Relaxed structures: Zn0.25Cd0.5Mg0.25Se/CdS0.6875Se0.3125 on CdS0.6875Se0.3125(001)

Each layer is strained to the substrate's lattice, and an alloy is one quasirandom cell.

Bulk Zn0.25Cd0.5Mg0.25Se, strained in its (001) plane (8 Cd, 4 Mg, 16 Se and 4 Zn atoms), relaxed in r2SCAN+rVV10:
32
Lattice="8.4033 0 0 0 8.4033 0 0 0 11.9206" pbc="T T T"
Mg 4.176 0.035 0.706
Zn 0.029 0.06 0.7
Cd 0.032 4.149 0.699
Mg 4.175 4.145 0.676
Se 6.369 0.017 2.042
Se 2.036 0.124 2.155
Se 6.244 4.209 2.151
Se 2.162 4.09 2.261
Zn 2.093 2.079 3.661
Cd 6.291 2.08 3.682
Cd 2.102 6.337 3.668
Cd 6.302 6.348 3.683
Se 4.075 2.037 5.129
Se 0.111 2.099 5.099
Se 0.003 6.305 5.261
Se 4.2 6.359 5.29
Mg 4.173 0.057 6.744
Cd 4.17 4.14 6.737
Cd 0.037 0.063 6.769
Cd 0.025 4.139 6.76
Se 6.251 0.127 8.241
Se 2.165 0.055 8.321
Se 6.301 4.086 8.322
Se 2.096 4.123 8.389
Zn 2.112 2.064 9.737
Zn 6.3 2.073 9.735
Mg 2.1 6.311 9.729
Cd 6.303 6.337 9.734
Se 0.005 1.991 11.073
Se 4.206 2.083 11.076
Se 4.134 6.3 11.247
Se 0.061 6.42 11.252

Bulk CdS0.6875Se0.3125, strained in its (001) plane (16 Cd, 11 S and 5 Se atoms), relaxed in r2SCAN+rVV10:
32
Lattice="8.4033 0 0 0 8.4033 0 0 0 11.8749" pbc="T T T"
Cd 4.136 0.002 0.814
Cd 0.065 0.06 0.757
Cd 0.002 4.142 0.802
Cd 4.201 4.198 0.858
S 2.085 0.007 2.292
Se 6.317 0.006 2.283
S 2.087 4.193 2.282
S 6.318 4.193 2.28
Cd 2.101 2.099 3.731
Cd 2.096 6.304 3.718
Cd 6.301 2.158 3.8
Cd 6.306 6.243 3.786
S 0.021 2.095 5.195
S 4.179 2.095 5.197
S 0.021 6.309 5.193
S 4.179 6.309 5.195
Cd 0.002 0 6.645
Cd 0.063 4.203 6.605
Cd 4.138 4.197 6.619
Cd 4.199 0.005 6.659
S 2.093 0.015 8.104
S 6.31 0.017 8.098
S 2.093 4.187 8.114
Se 6.309 4.187 8.111
Cd 2.097 6.301 9.52
Cd 6.363 2.04 9.646
Cd 2.043 2.102 9.577
Cd 6.305 6.366 9.589
S 0.024 2.108 11.132
Se 4.181 2.109 11.125
Se 0.023 6.295 11.14
Se 4.179 6.293 11.132

A superlattice of the two layers (36 Cd, 6 Mg, 18 S, 30 Se and 6 Zn atoms), relaxed in r2SCAN:
96
Lattice="8.4033 0 0 0 8.4033 0 0 0 35.6922" pbc="T T T"
Mg 4.179 0.011 0.646
Zn 0.036 0.033 0.697
Cd 0.047 4.203 0.742
Mg 4.164 4.2 0.656
Se 6.354 8.396 2.019
Se 2.06 0.099 2.135
Se 6.228 4.225 2.137
Se 2.185 4.113 2.268
Zn 2.106 2.069 3.628
Cd 6.288 2.072 3.644
Cd 2.11 6.348 3.688
Cd 6.294 6.349 3.687
Se 4.081 2.033 5.116
Se 0.113 2.094 5.069
Se 8.402 6.301 5.263
Se 4.204 6.357 5.308
Mg 4.173 0.061 6.738
Cd 4.169 4.129 6.739
Cd 0.032 0.067 6.76
Cd 0.028 4.125 6.752
Se 6.245 0.122 8.236
Se 2.165 0.061 8.312
Se 6.303 4.085 8.321
Se 2.094 4.134 8.395
Zn 2.114 2.068 9.736
Zn 6.296 2.07 9.729
Mg 2.104 6.331 9.732
Cd 6.292 6.337 9.742
Se 0.003 1.98 11.063
Se 4.206 2.088 11.082
Se 4.128 6.306 11.267
Se 0.061 6.421 11.251
Zn 0.031 0.06 12.629
Mg 4.178 0.051 12.639
Cd 0.025 4.139 12.602
Mg 4.18 4.144 12.613
Se 6.371 0.027 13.98
Se 2.037 0.13 14.094
Se 6.253 4.183 14.076
Se 2.151 4.061 14.166
Zn 2.076 2.081 15.619
Cd 2.09 6.31 15.558
Cd 6.322 6.335 15.59
Cd 6.305 2.073 15.651
Se 0.113 2.114 17.1
Se 4.071 2.09 17.075
Se 0.014 6.28 17.178
Se 4.196 6.294 17.151
Cd 0.075 0.017 18.7
Cd 4.124 0.011 18.697
Cd 4.179 4.172 18.725
Cd 0.019 4.174 18.77
Se 6.298 0.013 20.19
S 2.111 4.196 20.231
S 6.289 4.183 20.186
S 2.101 8.4 20.23
Cd 2.103 2.091 21.673
Cd 6.294 2.155 21.729
Cd 6.287 6.244 21.696
Cd 2.108 6.304 21.674
S 0.014 2.092 23.132
S 4.181 2.091 23.147
S 0.005 6.31 23.121
S 4.188 6.31 23.155
Cd 0.052 4.206 24.546
Cd 4.2 0.007 24.622
Cd 4.141 4.194 24.575
Cd 8.399 8.399 24.592
S 2.087 0.017 26.068
S 6.311 0.019 26.069
S 2.085 4.187 26.065
Se 6.31 4.186 26.073
Cd 2.043 2.109 27.546
Cd 2.096 6.297 27.483
Cd 6.359 2.045 27.621
Cd 6.302 6.363 27.559
S 0.022 2.117 29.112
Se 4.179 2.13 29.111
Se 0.023 6.292 29.113
Se 4.176 6.278 29.11
Cd 4.135 0.002 30.647
Cd 0.066 0.059 30.603
Cd 8.398 4.149 30.665
Cd 4.213 4.205 30.754
S 2.089 0.012 32.14
Se 6.313 0 32.129
S 2.075 4.199 32.164
S 6.334 4.21 32.187
Cd 2.092 2.093 33.602
Cd 2.079 6.321 33.586
Cd 6.315 2.134 33.666
Cd 6.334 6.278 33.695
S 0.023 2.006 35.092
S 4.183 2.113 35.066
S 4.167 6.299 35.073
S 0.045 6.426 35.124
